Relaxed structures from a DFT study of interstitial H near the interface of Al2O3 on As-terminated In0.5Ga0.5As(001)

They can include metastable forms and reference structures, such as a clean host or a free molecule. Learned potentials proposed many of the starting structures, and made any amorphous part.

A periodic cell (Al58As56Ga24H5In24O81, charge -1), relaxed in r2SCAN:
248
Lattice="11.849 0 0 0 11.7451 0 -0.5169 -0.4714 31.2563" pbc="T T T"
As 7.943 2.067 0.25
As 4.122 4.726 0.232
As 0.886 0.699 0.263
As 8.11 7.739 0.264
As 10.624 4.844 0.403
H 5.226 5.752 0.437
As 0.642 6.51 0.504
As 3.485 9.381 0.626
As 9.588 9.703 0.651
In 5.801 8.72 1.541
In 11.783 2.757 1.554
Ga 2.647 11.473 1.613
Ga 8.512 0.009 1.746
In 5.71 2.955 1.673
Ga 2.599 5.727 1.91
Ga 8.985 5.949 1.867
In 11.679 8.616 1.89
As 4.102 1.315 3.016
As 10.071 1.391 3.117
As 7.376 4.417 3.119
As 4.171 7.207 3.18
As 7.241 10.178 3.215
As 1.399 4.115 3.299
As 1.391 10.131 3.311
As 10.125 7.291 3.524
Ga 8.68 2.834 4.58
In 5.648 11.671 4.641
Ga 2.838 2.729 4.672
In 5.701 5.728 4.684
Ga 2.802 8.644 4.681
In 11.581 11.624 4.664
In 11.709 5.648 4.778
Ga 8.64 8.759 4.769
As 1.416 1.296 6.127
As 7.315 1.366 6.085
As 4.121 10.158 6.148
As 4.161 4.208 6.161
As 10.014 4.232 6.163
As 1.449 7.185 6.17
As 7.275 7.231 6.162
As 10.033 10.186 6.203
Ga 8.665 -0.083 7.6
In 5.757 2.779 7.645
In 11.671 2.778 7.594
Ga 2.79 5.702 7.6
Ga 8.663 5.757 7.598
In 5.711 8.707 7.646
In 11.66 8.661 7.612
Ga 2.755 11.59 7.624
As 4.137 1.308 9.097
As 10.057 1.334 9.066
As 1.406 4.266 9.064
As 7.322 4.298 9.096
As 4.127 7.176 9.066
As 10.035 7.207 9.079
As 1.402 10.129 9.098
As 7.329 10.187 9.084
In 11.649 -0.132 10.548
Ga 2.774 2.805 10.527
Ga 8.718 2.824 10.511
In 11.619 5.702 10.531
Ga 2.762 8.618 10.534
Ga 8.686 8.711 10.549
In 5.75 -0.125 10.6
In 5.698 5.742 10.58
As 1.38 1.386 11.987
As 7.365 1.413 12.011
As 10.073 4.208 12.035
As 1.359 7.163 11.987
As 7.305 7.231 12.006
As 4.175 10.053 11.974
As 10.068 10.164 12.035
As 4.122 4.238 12.051
Ga 2.791 -0.157 13.29
Ga 8.661 5.707 13.396
Ga 8.756 -0.014 13.472
Ga 2.668 5.669 13.469
In -0.197 8.645 13.488
In -0.174 2.795 13.599
In 5.798 2.846 13.557
In 5.75 8.658 13.585
As 4.144 1.24 14.773
As 1.413 10.246 14.784
As 3.998 7.134 14.898
As 9.969 7.136 14.863
As 7.413 10.285 14.884
As 7.328 4.425 15.049
As 10.114 1.345 15.138
As 1.389 4.248 15.126
Ga 2.851 8.878 16.245
Ga 8.776 8.779 16.3
In 5.633 -0.185 16.378
Ga 2.794 2.517 16.398
Ga 8.694 2.931 16.482
In 5.51 5.748 16.535
In 11.533 5.785 16.474
In -0.099 -0.238 16.587
As 0.759 7.981 17.481
As 6.582 7.986 17.495
As 2.116 0.545 17.737
As 4.576 3.563 17.687
H 8.42 0.338 17.763
As 7.313 1.377 17.802
As 4.657 9.607 17.841
As 10.638 9.463 17.905
As 10.021 4.503 18.242
H 1.084 7.696 18.934
Al 3.044 3.964 19.403
O 9.646 -0.225 19.743
O 1.439 4.684 19.737
O 6.912 5.917 19.79
O 0.034 1.964 19.942
Al -0.119 3.751 19.866
Al 8.667 5.727 19.949
Al 6.946 7.864 19.891
Al 1.607 1.042 20.041
O 6.97 9.637 20.184
O 4.561 0.34 20.348
Al 7.474 1.765 20.251
O 2.793 2.458 20.441
O 8.805 7.503 20.383
Al 10.435 1.075 20.5
O 9.16 2.355 20.505
O 3.849 5.186 20.523
Al 8.377 10.681 20.517
O 6.057 2.781 20.712
Al 5.68 10.837 20.688
Al 4.463 1.947 20.809
Al 5.504 5.761 20.841
O 7.177 0.173 20.991
Al 2.161 5.869 21.014
O 5.482 7.531 21.064
O 1.205 -0.121 21.282
O 2.661 7.542 21.413
O 11.195 3.863 21.595
O 8.786 4.979 21.574
O 0.408 6.414 21.578
Al 9.91 8.254 21.635
O -0.252 8.898 21.859
O 9.184 9.877 21.868
Al 9.358 3.338 22.008
Al 4.176 8.322 22.013
O 4.758 10.042 22.042
O 10.559 0.791 22.276
O 6.285 5.133 22.348
Al 6.17 3.346 22.445
Al 1.119 7.834 22.449
Al 0.697 10.407 22.382
O 4.364 2.711 22.512
O 2.022 4.827 22.496
O 7.794 2.547 22.589
Al 0.208 5.028 22.623
Al 7.963 5.944 22.879
Al 2.783 3.373 23
O 9.378 7.172 22.962
O 1.929 9.376 23.107
Al 9.757 10.85 23.232
Al 11.456 1.908 23.34
O 1.294 2.522 23.383
Al 4.783 10.978 23.614
O 10.097 3.015 23.666
O 4.149 7.753 23.712
O 5.871 0.747 23.755
O 11.439 10.767 23.818
O 8.459 0.024 23.962
Al 7.463 1.486 23.987
O 1.341 7.176 24.122
O 7.161 7.172 24.115
O 3.534 0.538 24.16
O 6.16 3.102 24.286
O 8.34 4.886 24.324
O -0.382 5.168 24.297
O 6.134 10.012 24.39
Al 4.641 1.954 24.504
O 9.088 9.474 24.524
Al 8.864 7.745 24.58
Al 2.616 8.515 24.61
Al 5.479 7.212 24.727
O 3.298 3.392 24.751
Al 9.977 4.324 24.883
O 3.762 9.975 24.883
O -0.02 1.45 25.032
O 5.239 5.484 25.007
Al 7.721 10.462 24.964
Al 6.744 4.582 25.057
Al 1.522 2.466 25.274
Al -0.12 -0.246 25.399
Al 0.948 5.878 25.39
Al 3.009 -0.284 25.699
O 7.892 1.609 25.794
O 9.556 6.952 25.931
Al 3.873 4.7 26.049
Al 5.316 9.844 26.014
O 1.347 10.773 25.97
O 2.625 5.913 26.069
O 0.942 3.846 26.197
O 2.444 1.338 26.301
O 4.92 2.082 26.331
O 5.327 8.064 26.306
O 9.854 3.458 26.414
O 2.237 8.455 26.366
O 10.305 0.038 26.457
Al 9.522 1.673 26.59
O 7.112 10.249 26.604
O 6.976 4.034 26.683
Al 6.582 2.311 26.768
O 0.324 6.674 26.865
O 4.435 11.162 26.876
H 5.003 5.157 27.23
Al 10.621 7.494 27.192
O 11.118 9.216 27.209
Al 1.104 9.556 27.346
Al 3.42 2.002 27.637
O 3.211 3.784 27.629
Al 2.113 6.993 27.551
Al 10.572 10.773 27.945
Al 1.178 3.713 27.98
Al 5.16 7.623 28.059
Al 6.608 4.901 28.205
Al 9.653 3.746 28.265
Al 7.661 10.008 28.279
O 6.865 1.966 28.426
O 9.344 1.955 28.352
O 8.391 8.471 28.408
O 0.386 11.083 28.391
O 6.563 6.638 28.476
O 3.743 6.659 28.489
O 1.718 2.057 28.63
O 11.338 4.096 28.652
O 8.375 4.932 28.697
O 1.683 8.467 28.691
O 4.668 9.202 28.742
O 9.026 11.116 28.703
Al 4.724 11.2 28.66
O 1.615 5.375 28.751
O 10.325 6.735 28.796
O 4.415 1.315 28.965
Al 3.659 4.925 29.008
O 6.522 11.153 29.041
Al 8.401 6.833 29.058
O 2.91 11.028 29.147
Al 7.998 0.804 29.202
O 5.42 4.061 29.242
Al 1.458 0.415 29.358
Al -0.125 5.712 29.352
Al 3.017 9.265 29.561
Al 5.669 2.336 29.704
H 9.497 9.43 30.478

A periodic cell (Al58As56Ga24H5In24O81, charge -1), relaxed in r2SCAN:
248
Lattice="11.849 0 0 0 11.7451 0 -0.5169 -0.4714 31.2563" pbc="T T T"
As 0.967 0.79 0.236
As 7.829 2.047 0.235
As 8.15 7.828 0.261
As 10.761 4.997 0.439
As 4.46 5.304 0.405
As 0.797 6.644 0.528
As 9.632 9.796 0.648
As 3.503 9.431 0.661
H 5.477 6.338 0.877
In 0.035 2.861 1.544
In 5.731 3.219 1.624
In 5.824 8.815 1.596
Ga 2.717 11.578 1.614
Ga 8.505 0.115 1.743
Ga 9.058 6.067 1.879
In 11.753 8.745 1.883
Ga 2.734 5.921 2.012
As 4.182 1.47 2.978
As 10.121 1.502 3.087
As 7.458 4.533 3.14
As 7.3 10.27 3.239
As 1.495 4.235 3.296
As 4.221 7.403 3.347
As 1.452 10.258 3.333
As 10.205 7.412 3.525
In 5.697 0.06 4.619
Ga 8.751 2.944 4.579
In 11.624 0.004 4.655
Ga 2.902 2.821 4.671
In 5.781 5.839 4.721
In -0.073 5.747 4.771
Ga 2.837 8.814 4.786
Ga 8.706 8.857 4.786
As 1.468 1.4 6.137
As 7.376 1.468 6.086
As 4.22 4.302 6.172
As 10.082 4.337 6.174
As 1.485 7.286 6.205
As 7.351 7.334 6.198
As 4.189 10.32 6.196
As 10.094 10.295 6.212
Ga 8.71 0.01 7.607
In 11.722 2.873 7.604
Ga 2.838 5.79 7.61
Ga 8.726 5.844 7.62
In 11.694 8.755 7.635
Ga 2.8 -0.031 7.659
In 5.808 2.865 7.651
In 5.762 8.808 7.657
As 4.189 1.409 9.132
As 10.104 1.421 9.078
As 1.455 4.353 9.085
As 7.374 4.375 9.11
As 4.177 7.265 9.075
As 10.082 7.293 9.111
As 1.45 10.218 9.113
As 7.382 10.275 9.105
Ga 8.758 2.894 10.528
Ga 2.802 8.694 10.542
In -0.167 -0.06 10.557
In 5.787 -0.056 10.617
Ga 2.814 2.89 10.551
In 5.737 5.812 10.582
In 11.659 5.776 10.551
Ga 8.724 8.787 10.572
As 1.418 1.45 11.999
As 7.405 1.474 12.032
As 1.399 7.237 12.008
As 7.34 7.293 12.02
As 4.214 10.113 11.995
As 4.16 4.317 12.074
As 10.109 4.277 12.057
As 10.113 10.231 12.06
Ga 2.815 -0.106 13.3
Ga 8.685 5.769 13.413
Ga 8.788 0.036 13.491
Ga 2.696 5.737 13.487
In -0.161 8.703 13.516
In -0.144 2.845 13.605
In 5.82 2.897 13.563
In 5.776 8.696 13.601
As 4.164 1.287 14.783
As 1.46 10.293 14.821
As 4.031 7.171 14.939
As 10.001 7.185 14.888
As 7.444 10.316 14.896
As 10.152 1.388 15.148
As 1.414 4.299 15.141
As 7.347 4.467 15.061
Ga 8.812 8.824 16.326
Ga 2.872 8.899 16.289
In 5.649 -0.163 16.366
Ga 2.805 2.563 16.396
Ga 8.719 2.967 16.469
In 11.547 5.813 16.497
In -0.07 -0.198 16.608
In 5.528 5.751 16.57
As 0.783 8.004 17.508
As 6.612 7.988 17.507
H 8.441 0.354 17.714
As 4.583 3.54 17.736
As 2.141 0.615 17.77
As 7.336 1.393 17.752
As 10.675 9.5 17.939
As 4.714 9.632 17.872
As 10.004 4.499 18.231
H 1.116 7.727 18.96
Al 3.006 3.904 19.421
O 9.574 -0.289 19.728
O 1.4 4.614 19.724
Al -0.17 3.695 19.844
O 6.876 5.848 19.795
Al 6.914 7.793 19.901
O -0.014 1.905 19.952
Al 8.631 5.665 19.963
Al 1.571 1.012 20.077
Al 7.451 1.709 20.188
O 6.932 9.556 20.198
O 4.475 0.302 20.31
O 8.769 7.437 20.389
Al 10.388 0.996 20.484
O 9.129 2.29 20.496
O 3.81 5.113 20.547
Al 8.307 10.625 20.518
O 2.738 2.456 20.628
Al 5.586 10.756 20.568
O 6.069 2.749 20.688
Al 4.478 1.906 20.776
O 7.087 0.121 20.902
Al 5.47 5.688 20.85
Al 2.116 5.793 21.018
O 5.442 7.454 21.057
O 1.137 -0.18 21.266
O 2.616 7.471 21.381
O 11.128 3.826 21.559
O 8.727 4.908 21.587
O 0.368 6.343 21.566
Al 9.834 8.198 21.655
O -0.321 8.842 21.834
O 9.117 9.825 21.872
Al 9.325 3.271 21.997
Al 4.132 8.249 21.992
O 4.711 9.966 21.972
O 10.489 0.675 22.257
Al 6.168 3.276 22.443
O 6.232 5.075 22.379
Al 1.064 7.794 22.38
Al 0.643 10.348 22.367
O 4.396 2.607 22.488
O 1.967 4.717 22.475
O 7.782 2.48 22.606
Al 0.166 4.945 22.603
Al 2.698 3.162 22.746
Al 7.915 5.848 22.912
O 9.285 7.108 22.978
O 1.906 9.325 23.034
Al 9.723 10.792 23.222
Al 11.396 1.773 23.324
O 1.216 2.373 23.276
Al 4.778 10.902 23.537
O 10.086 2.933 23.645
O 5.872 0.676 23.696
O 4.096 7.624 23.685
O 11.401 10.679 23.816
O 8.453 -0.028 23.999
Al 7.438 1.429 24.006
O 3.519 0.428 24.063
O 1.23 7.198 24.067
O 7.089 7.008 24.199
O 6.123 3.07 24.28
O 11.424 5.102 24.285
O 6.122 9.938 24.329
Al 4.614 1.86 24.405
O 8.307 4.786 24.36
O 9.046 9.384 24.512
O 3.205 3.243 24.582
Al 8.807 7.659 24.619
Al 2.567 8.467 24.56
Al 5.388 7.091 24.755
O 3.747 9.875 24.793
Al 9.952 4.22 24.878
Al 7.694 10.387 24.94
O -0.044 1.334 24.996
Al 6.688 4.528 25.099
Al 1.497 2.343 25.182
O 5.133 5.387 25.237
Al 0.832 5.96 25.308
Al -0.142 -0.35 25.409
Al 3.001 11.357 25.623
O 7.839 1.574 25.816
Al 3.615 4.538 25.801
O 2.499 5.831 25.91
Al 5.297 9.745 25.942
O 1.34 10.663 25.944
O 9.559 6.89 25.951
O 2.44 1.227 26.193
O 4.916 1.899 26.208
O 0.956 3.662 26.196
O 5.299 7.994 26.282
O 2.231 8.35 26.324
O 9.844 3.363 26.414
O 10.291 -0.03 26.472
Al 9.462 1.579 26.611
O 7.084 10.153 26.567
O 6.847 4.01 26.743
Al 6.504 2.25 26.794
O 4.39 10.998 26.814
O 0.303 6.605 26.869
Al 10.611 7.449 27.226
O 11.133 9.159 27.219
Al 1.127 9.46 27.347
O 3.504 3.762 27.405
Al 3.42 1.951 27.49
Al 2.145 6.857 27.489
Al 1.075 3.595 27.954
Al 5.169 7.51 28.025
Al 10.562 10.713 27.972
O 3.829 6.386 28.238
Al 7.667 9.953 28.239
Al 9.665 3.647 28.257
Al 6.8 4.834 28.31
O 9.257 1.9 28.356
O 6.634 6.574 28.378
O 8.473 8.441 28.362
O 0.39 11.016 28.392
O 1.734 1.997 28.489
O 6.745 1.969 28.476
Al 4.696 11.094 28.581
O 11.318 4.015 28.673
O 8.495 4.888 28.744
O 1.655 5.182 28.73
O 1.743 8.323 28.666
O 8.988 11.093 28.688
O 4.38 1.151 28.762
O 10.373 6.698 28.838
O 4.659 9.053 28.752
O 6.492 11.072 28.985
Al 3.673 4.702 29.059
Al 8.475 6.839 29.09
O 2.894 10.907 29.098
Al 7.855 0.753 29.212
O 5.494 4.141 29.187
Al 1.503 0.368 29.296
Al -0.112 5.621 29.421
Al 5.339 2.386 29.632
Al 3.024 9.173 29.572
H 3.574 3.085 29.811
H 9.549 9.522 30.477

A periodic cell (Al58As56Ga24H5In24O81, charge -1), relaxed in r2SCAN:
248
Lattice="11.849 0 0 0 11.7451 0 -0.5169 -0.4714 31.2563" pbc="T T T"
As 0.917 0.728 0.24
As 7.933 2.051 0.241
As 4.119 4.713 0.213
As 8.117 7.744 0.282
As 10.624 4.833 0.412
H 5.222 5.744 0.399
As 0.648 6.494 0.468
As 3.449 9.343 0.66
As 9.599 9.701 0.661
In 11.789 2.756 1.567
In 5.787 8.714 1.556
Ga 2.638 11.466 1.618
In 5.709 2.95 1.671
Ga 8.51 0.003 1.752
Ga 2.601 5.721 1.893
Ga 9 5.941 1.883
In 11.7 8.598 1.877
As 4.102 1.31 3.016
As 10.073 1.385 3.118
As 7.376 4.413 3.119
As 4.172 7.188 3.186
As 7.24 10.174 3.219
As 1.406 4.119 3.3
As 1.384 10.128 3.316
As 10.139 7.295 3.526
Ga 8.682 2.832 4.582
In 5.648 11.671 4.647
Ga 2.842 2.728 4.674
In 5.704 5.717 4.695
Ga 2.804 8.639 4.681
In 11.578 11.621 4.674
In 11.714 5.646 4.785
Ga 8.646 8.758 4.772
As 1.417 1.297 6.128
As 7.316 1.366 6.089
As 4.121 10.155 6.149
As 4.161 4.203 6.171
As 10.015 4.231 6.164
As 1.451 7.186 6.176
As 7.279 7.23 6.163
As 10.031 10.184 6.213
Ga 8.663 -0.082 7.61
In 11.671 2.779 7.6
Ga 2.791 5.702 7.608
Ga 8.665 5.756 7.603
In 11.661 8.66 7.622
Ga 2.755 11.59 7.627
In 5.759 2.776 7.656
In 5.714 8.706 7.65
As 4.136 1.305 9.103
As 10.056 1.336 9.072
As 1.403 4.27 9.071
As 7.322 4.3 9.101
As 4.128 7.179 9.071
As 10.034 7.206 9.086
As 1.402 10.132 9.102
As 7.326 10.188 9.092
Ga 2.772 2.806 10.533
Ga 8.717 2.826 10.52
In 11.617 5.706 10.545
Ga 2.763 8.622 10.541
In 5.749 -0.125 10.612
In 11.648 -0.129 10.555
In 5.698 5.745 10.588
Ga 8.685 8.713 10.559
As 1.377 1.389 11.994
As 7.364 1.417 12.018
As 10.069 4.21 12.046
As 1.356 7.174 11.995
As 7.302 7.236 12.015
As 4.173 10.054 11.987
As 10.068 10.169 12.042
As 4.12 4.24 12.054
Ga 2.789 -0.151 13.301
Ga 8.655 5.712 13.408
Ga 8.756 -0.009 13.482
Ga 2.666 5.675 13.472
In -0.195 8.658 13.504
In -0.181 2.793 13.61
In 5.794 2.85 13.565
In 5.75 8.661 13.603
As 4.14 1.248 14.782
As 1.415 10.26 14.804
As 3.999 7.127 14.908
As 9.966 7.145 14.868
As 7.409 10.297 14.895
As 1.383 4.258 15.125
As 7.32 4.426 15.059
As 10.11 1.346 15.154
Ga 2.852 8.875 16.249
Ga 8.775 8.788 16.308
In 5.633 -0.168 16.396
Ga 2.787 2.539 16.396
Ga 8.684 2.932 16.496
In 11.526 5.79 16.48
In -0.094 -0.227 16.616
In 5.507 5.743 16.561
As 0.762 7.98 17.485
As 6.58 7.989 17.491
As 4.561 3.549 17.714
H 8.4 0.356 17.782
As 2.119 0.592 17.765
As 7.296 1.399 17.829
As 4.657 9.608 17.837
As 10.642 9.464 17.916
As 10.007 4.506 18.234
H 1.09 7.691 18.936
Al 3.032 3.949 19.436
O 9.638 -0.222 19.71
O 1.43 4.667 19.754
O 6.89 5.908 19.768
Al -0.145 3.767 19.873
Al 8.641 5.726 19.938
Al 6.932 7.861 19.89
O 0.016 1.981 19.967
Al 1.589 1.07 20.069
O 6.962 9.64 20.157
Al 7.462 1.784 20.298
O 4.556 0.343 20.363
O 8.791 7.5 20.363
Al 10.416 1.071 20.489
O 9.156 2.36 20.513
O 3.839 5.162 20.543
Al 8.372 10.679 20.488
O 2.776 2.48 20.589
O 6.052 2.806 20.746
Al 5.678 10.832 20.687
Al 4.487 1.944 20.848
Al 5.496 5.751 20.841
O 7.177 0.168 20.986
O 5.476 7.523 21.04
Al 2.168 5.84 21.054
O 1.182 -0.11 21.27
O 2.698 7.506 21.449
O 11.149 3.909 21.588
O 8.739 4.981 21.557
O 0.428 6.411 21.583
Al 9.908 8.246 21.616
O -0.244 8.911 21.793
O 9.177 9.869 21.835
Al 9.339 3.363 22.008
O 4.783 10.022 22.044
Al 4.223 8.287 22.068
O 10.514 0.741 22.258
O 6.244 5.149 22.357
Al 1.129 7.872 22.38
Al 0.694 10.41 22.361
O 4.378 2.688 22.549
Al 6.167 3.379 22.513
O 1.988 4.767 22.515
O 7.785 2.561 22.589
Al 0.187 5.03 22.634
Al 2.693 3.222 22.85
Al 7.93 5.943 22.875
O 9.428 7.146 22.938
O 1.97 9.403 23.044
Al 9.741 10.85 23.196
Al 11.393 1.839 23.343
O 1.219 2.403 23.319
Al 4.803 10.99 23.591
O 5.886 0.784 23.686
O 10.09 3.006 23.663
O 4.194 7.708 23.772
O 11.424 10.721 23.791
O 7.126 7.27 23.89
O 8.484 0.058 23.973
Al 7.466 1.519 23.997
O 3.541 0.507 24.14
O 1.25 7.305 24.08
O 8.308 4.882 24.321
O -0.403 5.172 24.325
Al 4.647 1.944 24.441
O 6.167 3.165 24.354
O 6.155 10.088 24.395
Al 8.833 7.749 24.517
O 9.081 9.482 24.481
Al 2.652 8.531 24.564
O 3.165 3.239 24.665
Al 5.556 7.085 24.835
Al 9.924 4.321 24.875
O 3.783 9.958 24.858
O -0.068 1.361 25.014
Al 7.748 10.49 24.963
O 4.963 5.384 25.111
Al 1.494 2.329 25.247
Al 6.685 4.741 25.248
Al 0.758 6.148 25.327
Al -0.144 -0.334 25.389
Al 3.024 -0.332 25.686
O 7.893 1.611 25.807
Al 3.542 4.595 25.798
H 6.929 6.241 25.921
O 9.609 7.021 25.87
O 1.345 10.699 25.935
O 2.378 5.84 25.971
Al 5.34 9.829 25.983
O 2.429 1.24 26.323
O 4.919 1.894 26.259
O 0.924 3.58 26.292
O 5.339 8.087 26.333
O 2.243 8.395 26.322
O 9.816 3.457 26.423
O 10.307 0.005 26.482
Al 9.526 1.649 26.577
O 7.152 10.248 26.6
Al 6.536 2.251 26.756
O 6.741 3.985 26.822
O 0.254 6.711 26.947
O 4.417 11.058 26.904
Al 10.516 7.561 27.245
O 11.137 9.238 27.273
Al 1.133 9.51 27.333
O 3.503 3.814 27.447
Al 3.493 1.995 27.54
Al 2.132 6.941 27.478
Al 1.073 3.602 28.011
Al 10.633 10.811 27.994
Al 5.195 7.589 28.053
O 3.825 6.48 28.23
Al 9.662 3.691 28.27
O 8.428 8.41 28.336
Al 7.708 9.971 28.255
O 6.882 1.914 28.421
O 9.373 1.909 28.352
Al 6.719 4.83 28.354
O 0.47 11.105 28.388
O 6.547 6.562 28.556
O 1.852 2.101 28.66
O 11.317 4.081 28.693
O 1.667 5.248 28.709
O 1.76 8.407 28.667
O 9.06 11.072 28.742
Al 4.749 11.155 28.665
O 8.435 4.888 28.756
O 10.303 6.727 28.83
O 4.679 9.11 28.82
O 4.441 1.287 28.91
Al 3.605 4.845 28.963
O 6.549 11.09 29.04
Al 8.411 6.821 29.107
Al 8.004 0.754 29.207
O 5.41 4.043 29.242
O 2.969 10.999 29.215
Al -0.101 5.727 29.293
Al 1.555 0.426 29.362
Al 3.037 9.237 29.6
Al 5.67 2.299 29.683
H 9.495 9.43 30.485

A periodic cell (Al58As56Ga24H5In24O81, charge -1), relaxed in r2SCAN:
248
Lattice="11.849 0 0 0 11.7451 0 -0.5169 -0.4714 31.2563" pbc="T T T"
As 0.898 0.675 0.213
As 8.048 2.055 0.23
As 8.151 7.725 0.244
As 4.184 4.693 0.281
As 10.71 4.894 0.458
H 5.282 5.731 0.465
As 0.732 6.557 0.588
As 9.626 9.688 0.64
As 3.476 9.339 0.677
In -0.015 2.741 1.537
In 5.821 8.723 1.554
Ga 2.658 11.47 1.599
Ga 8.566 0.009 1.734
In 5.785 2.925 1.683
Ga 9.022 5.965 1.884
In 11.698 8.651 1.941
Ga 2.669 5.72 1.961
As 4.133 1.307 3.001
As 10.117 1.393 3.114
As 7.424 4.415 3.121
As 4.224 7.206 3.213
As 7.281 10.185 3.202
As 1.435 4.1 3.301
As 1.425 10.158 3.334
As 10.147 7.301 3.546
Ga 8.72 2.834 4.582
In 5.672 11.666 4.634
Ga 2.877 2.724 4.674
In 5.747 5.715 4.702
Ga 2.831 8.651 4.693
In 11.609 11.64 4.686
In 11.738 5.639 4.776
Ga 8.661 8.772 4.779
As 1.446 1.31 6.134
As 7.332 1.373 6.074
As 4.185 4.209 6.162
As 10.037 4.239 6.165
As 1.465 7.192 6.165
As 7.299 7.243 6.167
As 4.144 10.168 6.152
As 10.05 10.2 6.208
Ga 8.676 -0.07 7.6
In 5.776 2.781 7.648
In 11.691 2.787 7.599
Ga 2.807 5.71 7.594
Ga 8.682 5.768 7.602
In 11.674 8.668 7.613
Ga 2.773 11.602 7.63
In 5.727 8.713 7.652
As 4.144 1.326 9.098
As 10.064 1.349 9.059
As 1.417 4.284 9.057
As 7.329 4.314 9.091
As 4.133 7.188 9.059
As 10.042 7.224 9.078
As 1.408 10.145 9.092
As 7.335 10.206 9.079
In 11.65 -0.116 10.546
Ga 2.775 2.826 10.53
Ga 8.722 2.839 10.505
In 11.623 5.715 10.524
Ga 2.763 8.631 10.524
Ga 8.685 8.73 10.548
In 5.755 -0.108 10.597
In 5.699 5.756 10.579
As 1.37 1.412 11.983
As 7.361 1.438 11.999
As 10.069 4.229 12.023
As 1.354 7.184 11.971
As 7.299 7.254 11.999
As 4.17 10.071 11.955
As 10.059 10.191 12.029
As 4.114 4.264 12.05
Ga 2.783 -0.141 13.27
Ga 8.653 5.725 13.386
Ga 8.741 0.013 13.47
In 5.793 2.871 13.548
Ga 2.653 5.7 13.468
In -0.211 8.658 13.469
In -0.193 2.821 13.601
In 5.738 8.686 13.577
As 4.138 1.257 14.741
As 9.947 7.168 14.846
As 1.39 10.267 14.75
As 3.971 7.186 14.886
As 7.391 10.315 14.879
As 7.303 4.464 15.031
As 10.07 1.391 15.137
As 1.364 4.286 15.117
Ga 2.821 8.928 16.243
Ga 8.744 8.802 16.292
In 5.615 -0.149 16.374
Ga 2.792 2.549 16.357
In -0.133 -0.209 16.535
Ga 8.64 2.98 16.499
In 5.474 5.793 16.514
In 11.502 5.825 16.471
As 0.72 8.03 17.474
As 6.557 8.014 17.516
As 4.58 3.601 17.625
As 2.088 0.559 17.66
H 8.373 0.394 17.839
As 7.251 1.428 17.829
As 4.632 9.65 17.841
As 10.598 9.513 17.876
As 9.933 4.582 18.221
H 1.038 7.75 18.93
Al 3.01 3.973 19.324
O 1.386 4.738 19.543
O -0.039 2.032 19.814
Al -0.164 3.816 19.77
O 6.862 5.936 19.819
O 9.652 -0.201 19.856
Al 1.533 1.097 19.932
Al 6.887 7.882 19.928
Al 8.614 5.772 19.997
O 6.917 9.66 20.207
Al 7.336 1.82 20.294
O 2.741 2.455 20.278
Al 10.369 1.218 20.446
O 3.793 5.211 20.435
O 8.749 7.551 20.44
O 9.028 2.414 20.495
Al 8.323 10.7 20.52
O 4.469 0.368 20.563
Al 5.624 10.865 20.741
O 5.91 2.787 20.808
Al 5.431 5.755 20.838
Al 2.086 5.849 20.906
O 7.132 0.197 20.992
Al 4.284 1.988 20.991
O 5.432 7.527 21.088
O 1.071 -0.05 21.171
O 2.63 7.499 21.402
O 11.063 3.881 21.489
O 0.345 6.461 21.531
O 8.677 5.006 21.615
Al 9.816 8.3 21.742
O -0.309 8.944 21.833
O 9.127 9.953 21.937
Al 9.277 3.373 22.031
Al 4.127 8.303 22.048
O 1.808 4.597 22.137
O 4.777 9.994 22.089
O 10.493 1.04 22.279
Al 1.086 7.894 22.349
Al 0.708 10.448 22.28
O 6.152 5.149 22.399
Al 6.043 3.352 22.536
Al 0.102 5.02 22.491
O 7.725 2.568 22.63
O 4.18 2.865 22.613
Al 7.81 5.914 22.926
O 9.204 7.178 23.017
O 1.997 9.461 22.951
Al 9.828 11.213 22.96
Al 2.648 3.695 23.362
Al 11.38 2.086 23.481
O 1.228 2.558 23.62
Al 4.823 10.953 23.63
O 5.881 0.77 23.688
O 10.041 3.2 23.711
O 11.419 10.877 23.677
O 4.079 7.699 23.751
O 8.513 -0.041 23.986
Al 7.49 1.444 23.986
O 1.193 7.472 24.089
O 3.564 0.449 24.215
O 11.447 5.246 24.19
O 7.019 7.05 24.283
O 6.058 3.134 24.361
O 8.192 4.88 24.384
O 6.192 10.05 24.429
Al 4.641 1.873 24.545
O 2.386 5.137 24.512
Al 2.573 8.616 24.567
Al 8.77 7.564 24.715
Al 5.333 7.149 24.858
O 9.068 9.221 24.894
O 3.81 9.917 24.891
O 3.315 3.037 24.967
Al 9.906 4.601 24.974
Al 7.823 10.369 25.018
Al 0.964 6.024 25.078
O -0.265 1.449 25.188
Al 6.6 4.605 25.164
Al -0.172 -0.348 25.34
Al 1.531 2.313 25.427
O 5.05 5.459 25.373
Al 3.04 -0.382 25.734
O 8.017 1.667 25.739
O 1.33 10.627 25.827
Al 3.436 4.63 25.88
O 9.692 6.555 25.863
Al 5.383 9.827 26.04
O 10.284 -0.157 26.434
Al 9.753 1.657 26.426
O 5.047 1.805 26.364
O 9.922 3.533 26.414
O 1.087 3.648 26.421
O 5.352 8.066 26.393
O 2.315 8.338 26.357
O 2.425 1.143 26.457
H 2.855 5.989 26.528
O 0.492 6.543 26.73
O 7.122 10.287 26.652
Al 6.675 2.249 26.755
O 6.847 4.026 26.781
O 4.409 11.013 26.952
Al 10.769 7.3 27.103
O 11.202 9.045 27.22
Al 1.165 9.458 27.303
Al 3.574 1.976 27.599
O 3.542 3.82 27.573
Al 2.167 6.926 27.666
Al 10.638 10.641 27.916
Al 1.178 3.623 28.145
Al 5.261 7.58 28.133
O 9.512 1.857 28.235
Al 9.765 3.65 28.224
Al 7.717 9.976 28.291
O 0.483 11.009 28.314
O 7.024 1.969 28.43
Al 6.825 4.764 28.374
O 6.648 6.5 28.433
O 8.4 8.404 28.369
O 3.897 6.527 28.518
O 1.904 2.074 28.736
O 10.433 6.654 28.743
O 1.78 8.415 28.701
O 9.125 11.02 28.743
Al 4.801 11.154 28.703
O -0.462 3.996 28.8
O 8.538 4.839 28.767
O 1.661 5.314 28.808
O 4.751 9.126 28.872
O 4.531 1.274 28.966
Al 3.758 4.835 29.08
Al 8.5 6.795 29.057
O 6.601 11.129 29.074
Al 8.161 0.772 29.158
O 2.996 10.993 29.231
Al 1.547 0.37 29.33
O 5.523 4.017 29.294
Al -0.11 5.622 29.495
Al 3.083 9.236 29.62
Al 5.794 2.258 29.705
H 9.562 9.409 30.477
